Relaxed point defects in DyAl3C3 (Pnma)

Each is one defect in a periodic cell, named by the atoms that it adds and removes. Nearby atoms may have rearranged, and its site needn't be the most stable one. Unless it was free, the lattice is the bulk crystal's, which may come from another functional.

Dy in place of one C atom (Al48C47Dy17, charge +6, atomic moments summing to 0.5 μB), loosely relaxed in r2SCAN+rVV10:
112
Lattice="0 6.8302 -5.9159 0 -6.8302 -5.9159 -17.2342 0 0" pbc="T T T"
Dy -8.58 0.87 -10.368
Dy -0.108 0.877 -10.378
Al -2.412 -0.84 -9.454
Al -13.077 -0.869 -9.396
C -10.143 -0.843 -9.406
Al -6.336 -0.809 -9.355
C -4.369 -0.825 -9.394
C -10.367 2.559 -9.366
Al -6.329 2.573 -9.356
C -4.356 2.579 -9.385
Al -2.376 2.592 -9.426
C -15.626 2.672 -9.424
C -15.571 -0.802 -9.319
Al -12.56 2.508 -9.306
Al -14.848 1 -8.722
Al -10.894 -2.511 -8.521
C -12.904 -2.548 -8.437
C -7.044 -2.539 -8.394
Al -4.388 -2.528 -8.393
C -1.666 -2.519 -8.393
C -12.929 0.823 -8.355
Al -10.881 0.754 -8.445
C -7.105 0.885 -8.389
Al -4.266 0.876 -8.394
C -1.687 0.87 -8.402
Al -14.904 -2.58 -8.338
Dy -0.254 -0.901 -7.512
Dy -0.068 -4.251 -7.385
Dy -8.608 -4.23 -7.413
Dy -8.587 -0.846 -7.414
Dy -8.633 2.571 -7.406
Dy -0.171 2.609 -7.429
C -15.746 -6.016 -6.478
Al -6.335 -5.935 -6.462
C -10.337 -2.55 -6.457
Al -12.532 -2.546 -6.548
Al -12.673 4.316 -6.458
Al -6.343 4.271 -6.451
C -4.359 -5.953 -6.436
Al -2.386 -5.963 -6.395
Al -12.724 -5.923 -6.394
C -10.338 -5.928 -6.398
C -15.62 -2.598 -6.384
Al -6.331 -2.556 -6.432
Al -2.387 -2.551 -6.385
C -4.355 -2.535 -6.421
Al -12.481 0.883 -6.418
C -10.375 0.854 -6.417
Al -6.339 0.896 -6.448
C -4.358 0.873 -6.425
Al -2.384 0.863 -6.389
C -15.758 4.304 -6.36
C -10.388 4.303 -6.432
C -4.363 4.289 -6.43
Al -2.389 4.314 -6.397
Dy -14.993 -0.342 -5.801
Al -14.977 -4.435 -5.592
C -1.636 -4.255 -5.45
C -12.944 2.569 -5.456
Al -14.934 6.027 -5.49
Al -4.506 6.001 -5.452
Al -4.395 -4.25 -5.441
Al -10.881 -4.238 -5.423
C -7.047 -4.24 -5.434
C -12.975 -4.143 -5.367
C -12.857 -0.918 -5.38
Al -10.836 -0.882 -5.398
C -7.013 -0.835 -5.428
Al -4.506 -0.83 -5.438
C -1.57 -0.82 -5.449
Al -10.897 2.621 -5.386
C -7.064 2.577 -5.447
Al -4.383 2.583 -5.442
C -1.64 2.589 -5.427
C -12.947 6.013 -5.447
Al -10.935 6.018 -5.376
C -7.007 6.006 -5.448
C -1.611 5.998 -5.448
Al -14.86 2.898 -5.297
Dy -17.227 -2.522 -4.467
Al -14.046 -2.473 -4.476
Dy -8.564 4.299 -4.453
Dy -0.076 4.281 -4.455
Dy -8.545 -2.543 -4.437
Dy -8.589 0.884 -4.436
Dy -0.226 0.911 -4.326
C -15.586 -0.907 -3.512
Al -2.378 -0.88 -3.498
C -4.353 -0.84 -3.469
C -15.66 2.549 -3.479
Al -12.866 2.576 -3.46
C -10.216 2.601 -3.482
Al -6.333 2.566 -3.454
C -4.362 2.587 -3.468
Al -2.4 2.636 -3.466
C -10.324 -0.807 -3.433
Al -6.333 -0.823 -3.415
Al -12.572 -0.71 -3.386
C -12.968 -2.523 -2.58
Al -4.298 -2.551 -2.48
C -1.658 -2.564 -2.479
Al -10.883 -2.529 -2.494
C -7.11 -2.543 -2.475
Al -14.899 0.818 -2.505
C -7.113 0.876 -2.478
Al -4.237 0.873 -2.487
C -1.703 0.878 -2.495
Al -10.889 0.972 -2.452
C -12.902 0.929 -2.431
Al -14.977 -2.544 -2.247
Dy -8.632 -0.817 -1.478
Dy -0.093 -0.834 -1.47

Al in place of one C atom (Al49C47Dy16, charge -1), loosely relaxed in r2SCAN+rVV10:
112
Lattice="0 6.8302 -5.9159 0 -6.8302 -5.9159 -17.2342 0 0" pbc="T T T"
Dy -17.207 0.853 -10.364
Dy -8.507 0.852 -10.38
C -10.116 -0.892 -9.469
C -10.115 2.597 -9.468
C -15.533 -0.858 -9.383
Al -13.173 -0.867 -9.394
C -4.288 -0.854 -9.362
Al -2.31 -0.848 -9.42
C -15.533 2.564 -9.383
Al -13.173 2.573 -9.394
C -4.288 2.56 -9.362
Al -2.31 2.553 -9.42
Al -6.27 -0.854 -9.3
Al -6.27 2.559 -9.3
Al -10.976 0.852 -8.805
C -12.939 -2.554 -8.392
C -7.027 -2.571 -8.369
Al -4.126 -2.566 -8.372
C -1.673 -2.554 -8.379
Al -10.932 -2.538 -8.433
Al -14.945 0.853 -8.39
C -12.941 0.853 -8.412
C -7.041 0.853 -8.402
Al -4.154 0.853 -8.363
C -1.661 0.853 -8.372
Al -14.936 -2.554 -8.313
Dy -8.611 2.616 -7.45
Dy -8.665 -4.276 -7.404
Dy -0.059 -4.269 -7.391
Dy -8.611 -0.911 -7.45
Dy -0.056 -0.855 -7.391
Dy -0.056 2.561 -7.391
Al -6.291 -5.977 -6.488
Al -6.289 -2.575 -6.471
Al -6.357 0.853 -6.463
Al -6.289 4.281 -6.471
C -15.734 -5.977 -6.423
Al -12.664 -5.977 -6.418
C -10.365 -5.977 -6.419
C -4.292 -5.977 -6.404
C -15.726 -2.573 -6.422
Al -12.721 -2.576 -6.437
C -10.35 -2.589 -6.422
C -4.288 -2.561 -6.402
C -15.517 0.853 -6.415
Al -13.135 0.853 -6.397
Al -10.386 0.853 -6.438
C -4.31 0.853 -6.4
C -15.726 4.279 -6.422
Al -12.72 4.282 -6.436
C -10.35 4.295 -6.423
C -4.287 4.267 -6.402
Al -2.324 -5.977 -6.334
Al -2.322 -2.556 -6.336
Al -2.333 0.853 -6.331
Al -2.322 4.262 -6.336
Al -14.918 -4.28 -5.517
Al -14.932 -0.931 -5.461
Al -14.932 2.637 -5.461
Al -14.918 5.986 -5.517
C -12.936 -4.274 -5.44
Al -10.91 -4.262 -5.404
C -6.862 -4.273 -5.42
Al -4.532 -4.27 -5.417
C -1.519 -4.269 -5.413
C -12.957 -0.89 -5.406
C -6.83 -0.877 -5.408
Al -4.588 -0.853 -5.416
C -1.49 -0.848 -5.416
C -12.957 2.595 -5.405
C -6.831 2.582 -5.409
Al -4.588 2.559 -5.416
C -1.49 2.553 -5.415
C -12.936 5.98 -5.44
Al -10.91 5.968 -5.404
C -6.861 5.978 -5.42
Al -4.532 5.976 -5.417
C -1.519 5.975 -5.413
Al -10.973 -1.1 -5.171
Al -10.972 2.806 -5.171
Dy -17.211 -2.574 -4.436
Dy -8.535 -2.557 -4.434
Dy -17.181 0.853 -4.434
Dy -8.588 0.853 -4.388
Dy -17.211 4.28 -4.436
Dy -8.535 4.263 -4.434
Al -2.306 -0.855 -3.518
Al -2.307 2.561 -3.518
C -15.536 -0.86 -3.444
Al -13.181 -0.855 -3.437
C -10.141 -0.9 -3.368
C -4.284 -0.852 -3.45
Al -6.277 -0.849 -3.366
C -15.536 2.566 -3.444
Al -13.181 2.561 -3.437
C -10.141 2.605 -3.368
Al -6.277 2.555 -3.366
C -4.285 2.558 -3.45
C -12.938 -2.57 -2.476
Al -10.932 -2.587 -2.518
C -7.026 -2.553 -2.453
Al -4.126 -2.558 -2.456
C -1.673 -2.57 -2.463
C -12.941 0.853 -2.467
Al -10.947 0.853 -2.53
C -7.048 0.853 -2.451
Al -4.097 0.853 -2.46
C -1.684 0.853 -2.472
Al -14.936 -2.57 -2.397
Al -14.934 0.853 -2.388
Dy -0.059 -0.856 -1.476
Dy -8.665 -0.848 -1.489
